Relaxed crystal structures

SrSi2O5 (Pmn21), relaxed in r2SCAN:
{"group": "Pmn2_1", "cell": {"a": 7.525, "b": 6.511, "c": 4.536}, "sites": [["Sr", "2a", 0, 0.5918, 0.935], ["Si", "4b", 0.2043, 0.1406, 0.004], ["O", "2a", 0, 0.1937, 0.105], ["O", "4b", 0.3097, 0.0674, 0.3018], ["O", "4b", 0.2928, 0.3385, 0.87]]}

BaC2O5 (C2/c), relaxed in r2SCAN:
{"group": "C2/c", "cell": {"a": 8.174, "b": 6.971, "c": 9.491, "beta": 116.56}, "sites": [["Ba", "4e", 0, 0.5722, 0.25], ["C", "8f", 0.1664, 0.0723, 0.3364], ["O", "4e", 0, 0.9768, 0.25], ["O", "8f", 0.2798, 0.9714, 0.4431], ["O", "8f", 0.1885, 0.2322, 0.2896]]}
